Relaxed surfaces of SrLa2Se3S10Hf5Ga (C2/m)

Miller indices refer to the conventional cell with roughly a = 6.2 Å, b = 18.0 Å, c = 18.9 Å, beta = 89.6°. A slab's termination, or an adsorbate's site, needn't be the most stable one. Unless it was free, the lattice is the bulk crystal's, which may come from another functional.

A (15-1) slab (8 Ga, 40 Hf, 16 La, 80 S, 24 Se and 8 Sr atoms), relaxed in r2SCAN with the first 70 atoms held:
176
Lattice="17.8594 0 0 5.3669 19.1158 0 0 0 27.6683" pbc="T T F"
S 5.353 14.777 11.59
S 8.921 14.845 11.592
S 12.477 14.82 11.625
S 16.036 14.824 11.602
S 19.647 14.842 11.609
Se 1.311 1.35 11.751
Se 17.677 17.962 11.793
Hf 1.773 5.973 12.245
Hf 5.381 5.955 12.243
Hf 8.972 5.974 12.214
Hf 12.543 5.974 12.212
Hf 16.077 5.96 12.21
La 10.802 17.272 12.235
La 12.424 1.844 12.368
Hf 10.684 13.142 12.391
Hf 14.254 13.142 12.389
Hf 21.453 13.143 12.358
Hf 7.149 13.156 12.393
Hf 17.845 13.161 12.36
Se 5.549 1.154 12.81
Se 21.915 17.765 12.852
S 3.579 4.274 12.994
S 7.19 4.292 13.001
S 10.749 4.296 12.978
S 14.305 4.271 13.011
S 17.873 4.339 13.013
S 5.351 11.511 13.168
S 8.908 11.494 13.159
S 12.485 11.493 13.168
S 16.059 11.514 13.156
S 19.657 11.524 13.151
Sr 16.465 1.718 13.41
La 15.034 17.087 13.354
Se 9.657 1.003 13.718
Ga 14.203 9.332 13.663
Ga 3.689 9.275 14.005
Se 8.236 17.605 13.951
La 2.858 1.521 14.314
Sr 19.287 16.89 14.258
S 5.408 7.115 14.501
S 8.984 7.113 14.509
S 12.542 7.096 14.5
S 16.095 7.083 14.518
S 19.693 7.094 14.513
S 7.144 14.312 14.69
S 10.702 14.316 14.667
S 14.313 14.334 14.675
S 17.879 14.269 14.656
S 21.447 14.336 14.657
Se 13.837 0.842 14.816
Se 12.344 17.454 14.858
Hf 17.907 5.447 15.308
Hf 3.638 5.465 15.279
Hf 7.209 5.466 15.277
Hf 10.744 5.452 15.276
Hf 14.299 5.465 15.31
La 5.468 16.764 15.3
La 7.091 1.335 15.433
Hf 16.12 12.635 15.423
Hf 12.512 12.653 15.426
Hf 5.35 12.634 15.457
Hf 8.921 12.634 15.455
Hf 19.675 12.648 15.458
Se 0.215 0.645 15.875
Se 16.581 17.257 15.917
S 5.415 3.788 16.044
S 1.857 3.784 16.066
S 8.972 3.763 16.076
S 12.54 3.83 16.078
S 16.105 3.766 16.059
Ga 14.207 9.434 7.581
S 12.547 7.469 7.834
Se 18.623 18.62 7.793
S 5.36 7.558 7.907
S 16.013 7.619 7.907
S 10.776 14.893 7.998
S 8.982 7.992 8.345
S 19.636 8.024 8.326
Sr 11.885 17.743 8.35
La 13.134 2.231 8.444
S 17.786 15.195 8.386
S 21.353 15.242 8.392
S 7.103 15.252 8.378
S 14.297 15.317 8.404
Se 6.72 1.614 8.672
Se 22.823 18.854 8.695
Hf 10.748 6.549 9.336
Hf 14.278 6.487 9.321
Hf 3.6 6.589 9.255
Hf 7.149 6.596 9.272
Hf 17.834 6.627 9.301
La 16.256 17.575 9.31
Hf 12.498 13.813 9.428
Hf 5.354 13.864 9.38
Hf 8.916 13.902 9.365
Hf 16.02 13.771 9.457
Hf 19.596 13.821 9.45
Se 10.779 1.518 9.743
La 17.622 2.378 9.675
S 1.779 4.821 9.728
S 16.091 4.815 9.813
S 8.928 4.861 9.83
S 12.515 4.734 9.9
S 5.369 4.847 9.917
S 3.559 12.128 9.936
S 14.224 12.093 9.938
S 7.174 12.161 9.936
Se 9.419 18.16 9.864
S 10.671 12.143 10.005
S 17.833 12.082 9.956
La 20.483 17.662 9.993
Sr 4.151 2.057 10.255
Ga 19.62 9.702 10.43
Ga 8.946 9.685 10.49
Se 14.887 1.554 10.652
Sr 6.716 17.46 10.924
Se 13.608 18.024 10.885
La 8.127 1.985 11.111
S 3.591 7.652 11.438
S 7.148 7.672 11.44
S 14.315 7.666 11.426
S 10.742 7.693 11.459
S 17.881 7.691 11.462
S 3.578 10.942 16.242
S 7.151 10.914 16.21
S 10.745 10.935 16.228
S 17.871 10.917 16.206
S 14.302 10.955 16.231
La 9.766 16.623 16.557
Sr 11.177 1.147 16.745
Se 4.285 0.583 16.783
Se 20.865 17.054 17.016
Ga 8.946 8.922 17.178
Ga 16.132 8.905 17.238
Sr 13.742 16.551 17.413
La 15.269 0.945 17.676
S 10.719 6.446 17.732
S 3.669 6.514 17.73
S 7.222 6.465 17.663
S 14.334 6.48 17.732
S 17.919 6.525 17.712
Se 8.474 0.447 17.804
S 8.964 13.746 17.838
S 12.523 13.76 17.751
S 5.378 13.874 17.768
S 16.113 13.787 17.94
S 19.661 13.793 17.856
Se 7.113 17.089 17.926
La 18.13 16.23 17.994
Hf 1.873 4.837 18.211
Hf 5.395 4.795 18.24
Hf 16.156 4.787 18.218
Hf 8.977 4.706 18.303
Hf 12.539 4.744 18.288
Hf 3.614 12.121 18.347
Hf 7.145 12.058 18.332
La 1.636 1.033 18.358
Hf 10.743 12.011 18.396
Hf 14.293 12.018 18.413
Hf 17.918 11.981 18.367
Se 11.172 16.993 18.996
Se 18.296 18.87 18.973
La 4.758 16.377 19.225
Sr 6.007 0.864 19.319
S 3.595 3.291 19.264
S 10.79 3.356 19.29
S 14.399 3.366 19.276
S 17.966 3.412 19.282
S 8.911 10.616 19.323
S 16.116 10.583 19.342
S 7.117 3.715 19.67
S 12.533 11.05 19.761
S 19.739 10.988 19.762
S 5.346 11.138 19.834
Se 22.496 19.104 19.875
Ga 3.686 9.174 20.087
